Relaxed structures: P-62m Pd2Si(11-21) on F-43m InAs(110)

2 cells of Pd2Si(11-21) on 4 of InAs(110), with [1-213] along [1-1-2]; the film is strained by +1.5% and −3.1% in the plane and +0.9% along its normal. The learned potential PET-MAD placed the film on the substrate, for up to three pairs of terminations. DFT then relaxed up to 6 Å on each side of the interface, with the rest of the substrate held and the rest of the film rigid, and the same atoms of each slab alone.

The interface (44 As, 44 In, 60 Pd and 30 Si atoms), relaxed in r2SCAN+rVV10:
178
Lattice="4.3047 6.0877 0 -12.914 6.0877 0 0 0 48" pbc="T T F"
As -2.147 1.722 6.885
As -10.756 7.81 6.885
As -6.452 7.81 6.885
As -2.147 7.81 6.885
In 0.003 0.433 7.617
In -8.607 6.521 7.617
In -4.302 6.521 7.617
In 0.003 6.521 7.617
In -2.143 3.034 9.196
In -10.752 9.122 9.196
In -6.447 9.122 9.196
In -2.143 9.122 9.196
As -8.6 4.554 9.319
As -4.296 4.554 9.319
As 0.009 4.554 9.319
As -8.6 10.642 9.319
As -2.148 1.553 11.412
As -10.758 7.641 11.412
As -6.453 7.641 11.412
As -2.148 7.641 11.412
In 0.003 0.021 11.471
In -8.606 6.109 11.471
In -4.302 6.109 11.471
In 0.003 6.109 11.471
In -6.457 3.044 13.588
In -2.152 3.044 13.588
In 2.152 3.044 13.588
As -8.609 4.566 13.588
As -4.305 4.566 13.588
As 0 4.566 13.588
In -6.457 9.132 13.588
As -8.609 10.653 13.588
In 0 0 15.74
As -2.152 1.522 15.74
In -8.609 6.088 15.74
In -4.305 6.088 15.74
In 0 6.088 15.74
As -10.762 7.61 15.74
As -6.457 7.61 15.74
As -2.152 7.61 15.74
In -6.457 3.044 17.893
In -2.152 3.044 17.893
In 2.152 3.044 17.893
As -8.609 4.566 17.893
As -4.305 4.566 17.893
As 0 4.566 17.893
In -6.457 9.132 17.893
As -8.609 10.653 17.893
In 0 0 20.045
As -2.152 1.522 20.045
In -8.609 6.088 20.045
In -4.305 6.088 20.045
In 0 6.088 20.045
As -10.762 7.61 20.045
As -6.457 7.61 20.045
As -2.152 7.61 20.045
In -6.457 3.044 22.198
In -2.152 3.044 22.198
In 2.152 3.044 22.198
As -8.609 4.566 22.198
As -4.305 4.566 22.198
As 0 4.566 22.198
In -6.457 9.132 22.198
As -8.609 10.653 22.198
In -0.038 0.028 24.329
In -4.281 6.13 24.324
In 0.036 6.122 24.315
As -10.753 7.548 24.266
As -6.475 7.593 24.344
As -2.112 7.623 24.331
As -2.154 1.6 24.422
In -8.606 6.043 24.382
As 0.071 4.537 26.413
In -10.729 9.109 26.351
As -8.631 10.631 26.432
In -6.335 3.054 26.474
As -8.563 4.434 26.492
As -4.293 4.713 26.538
In -6.455 9.11 26.497
In -2.164 3.153 26.601
As -10.676 7.285 28.188
In 4.175 6.132 28.506
In 0.194 5.951 28.588
In -4.117 6.331 28.634
As -6.864 7.513 28.6
As -1.854 7.65 28.591
As -2.178 1.766 28.883
In -8.733 5.484 28.902
Si -11.016 7.845 30.436
Si -7.395 8.946 30.436
Pd 1.097 4.071 30.601
Si -4.705 4.633 30.74
Pd -5.527 7.172 30.786
Pd -2.687 3.389 30.925
Pd -1.285 8.479 30.883
Pd -7.69 11.459 30.869
Pd -0.474 1.701 30.997
Pd -5.37 9.945 31.029
Pd -7.031 4.766 31.097
Si -0.95 5.033 31.07
Pd 0.903 6.768 31.149
Pd -9.193 6.538 31.356
Si 2.92 5.557 31.59
Pd -3.005 6.111 31.632
Si -3.561 8.562 31.602
Pd -9.422 9.282 31.559
Si -6.919 6.362 32.844
Si -4.031 2.238 32.876
Si -0.387 3.159 32.891
Si -10.467 5.19 32.953
Pd -11.416 7.663 33.078
Pd -7.154 8.87 33.064
Pd -5.069 4.714 33.222
Pd -0.663 5.958 33.27
Pd 1.627 4.432 33.432
Pd -1.835 1.088 33.536
Pd -4.827 7.499 33.455
Pd -2.048 8.306 33.55
Pd -8.368 4.117 33.584
Pd -8.478 11.302 33.569
Pd -2.47 3.781 33.876
Si -9.457 9.122 34.048
Si -3.022 6.112 34.102
Pd -8.922 6.797 34.051
Si 0.192 0.782 35.296
Si -6.264 3.807 35.339
Si 0.935 5.827 35.308
Si -5.547 8.9 35.278
Pd -0.129 3.344 35.412
Pd -6.558 6.381 35.434
Pd -4.291 2.172 35.454
Pd -10.789 5.216 35.531
Pd -4.239 4.995 35.89
Pd -1.392 5.801 35.902
Pd -10.696 8.038 35.89
Pd -7.849 8.845 35.902
Pd 3.047 4.681 35.952
Pd -3.41 7.725 35.952
Pd -1.842 1.254 36.416
Pd -8.299 4.298 36.416
Si -2.379 3.619 36.453
Si -8.836 6.663 36.453
Si 1.519 3.448 37.613
Si -4.938 6.492 37.613
Si -1.337 7.503 37.599
Si -7.794 10.547 37.599
Pd 0.527 0.95 37.881
Pd -5.93 3.994 37.881
Pd 0.542 5.852 37.938
Pd -5.915 8.896 37.938
Pd -3.619 2.579 38.248
Pd -0.769 3.398 38.23
Pd -10.076 5.622 38.248
Pd -7.226 6.442 38.23
Pd -2.838 5.29 38.345
Pd -9.295 8.334 38.345
Pd 3.086 4.954 38.692
Pd -3.371 7.998 38.692
Si -1.756 1.198 38.907
Si -8.213 4.241 38.907
Pd 1.304 3.253 40.11
Pd -5.153 6.296 40.11
Pd -0.995 7.444 40.099
Pd -7.452 10.487 40.099
Si -4.27 3.872 40.193
Si -0.64 4.866 40.175
Si -10.727 6.916 40.193
Si -7.097 7.91 40.175
Pd -2.088 2.839 40.621
Pd -8.545 5.883 40.621
Pd -0.129 0.773 40.671
Pd -6.586 3.817 40.671
Pd 1.373 6.087 40.685
Pd -5.084 9.131 40.685
Si 3.223 4.681 41.109
Pd -2.709 5.463 41.15
Si -3.235 7.725 41.109
Pd -9.166 8.507 41.15

The strained slab of P-62m Pd2Si(11-21) alone (60 Pd and 30 Si atoms), relaxed in r2SCAN+rVV10:
90
Lattice="4.3047 6.0877 0 -12.914 6.0877 0 0 0 24" pbc="T T F"
Pd 0.839 3.786 6.847
Si -4.605 4.255 6.826
Si -0.914 5.388 6.798
Pd -5.618 6.83 6.847
Si -11.062 7.3 6.826
Pd -1.244 8.065 6.817
Si -7.371 8.432 6.798
Pd -7.701 11.109 6.817
Pd -2.354 3.332 7.099
Pd -8.811 6.376 7.099
Pd 1.06 6.655 7.147
Pd -5.397 9.699 7.147
Pd -0.464 1.32 7.255
Pd -6.92 4.364 7.255
Si 2.865 5.237 7.367
Si -3.593 8.281 7.367
Pd -3.051 5.962 7.619
Pd -9.508 9.006 7.619
Si -4.009 2.293 8.735
Si -10.466 5.337 8.735
Si -0.454 3.196 8.806
Si -6.912 6.239 8.806
Pd -0.68 5.979 9.227
Pd -7.137 9.023 9.227
Pd -5.013 4.706 9.275
Pd -11.469 7.75 9.275
Pd 1.622 4.468 9.444
Pd -4.835 7.512 9.444
Pd -2.073 8.358 9.481
Pd -8.53 11.402 9.481
Pd -2.018 1.105 9.636
Pd -8.474 4.149 9.636
Pd -2.455 3.821 9.931
Pd -8.912 6.865 9.931
Si -2.997 6.153 10.094
Si -9.454 9.197 10.094
Si 0.205 0.76 11.316
Si -6.252 3.804 11.315
Si 0.931 5.842 11.3
Si -5.526 8.886 11.3
Pd -4.298 2.172 11.423
Pd -0.127 3.31 11.373
Pd -10.755 5.215 11.423
Pd -6.584 6.354 11.373
Pd -4.221 5 11.893
Pd -1.374 5.806 11.905
Pd -10.678 8.044 11.893
Pd -7.831 8.85 11.905
Pd 3.065 4.686 11.956
Pd -3.392 7.73 11.956
Pd -1.823 1.26 12.42
Pd -8.28 4.303 12.42
Si -2.361 3.624 12.457
Si -8.818 6.668 12.457
Si 1.538 3.453 13.616
Si -4.92 6.497 13.616
Si -1.319 7.508 13.603
Si -7.776 10.552 13.603
Pd 0.545 0.955 13.885
Pd -5.912 3.999 13.885
Pd 0.56 5.858 13.942
Pd -5.897 8.901 13.942
Pd -0.751 3.403 14.234
Pd -7.208 6.447 14.234
Pd -3.601 2.584 14.252
Pd -2.82 5.295 14.349
Pd -10.058 5.628 14.252
Pd -9.277 8.339 14.349
Pd 3.104 4.96 14.696
Pd -3.353 8.004 14.696
Si -1.738 1.203 14.911
Si -8.195 4.247 14.911
Pd 1.322 3.258 16.114
Pd -5.135 6.302 16.114
Pd -0.977 7.449 16.103
Pd -7.434 10.493 16.103
Si -4.252 3.877 16.197
Si -0.622 4.871 16.179
Si -10.709 6.921 16.197
Si -7.079 7.915 16.179
Pd -2.07 2.844 16.625
Pd -8.527 5.888 16.625
Pd -0.111 0.778 16.675
Pd -6.568 3.822 16.675
Pd 1.391 6.093 16.689
Pd -5.066 9.136 16.689
Si 3.241 4.686 17.113
Si -3.216 7.73 17.113
Pd -2.691 5.468 17.153
Pd -9.148 8.512 17.153
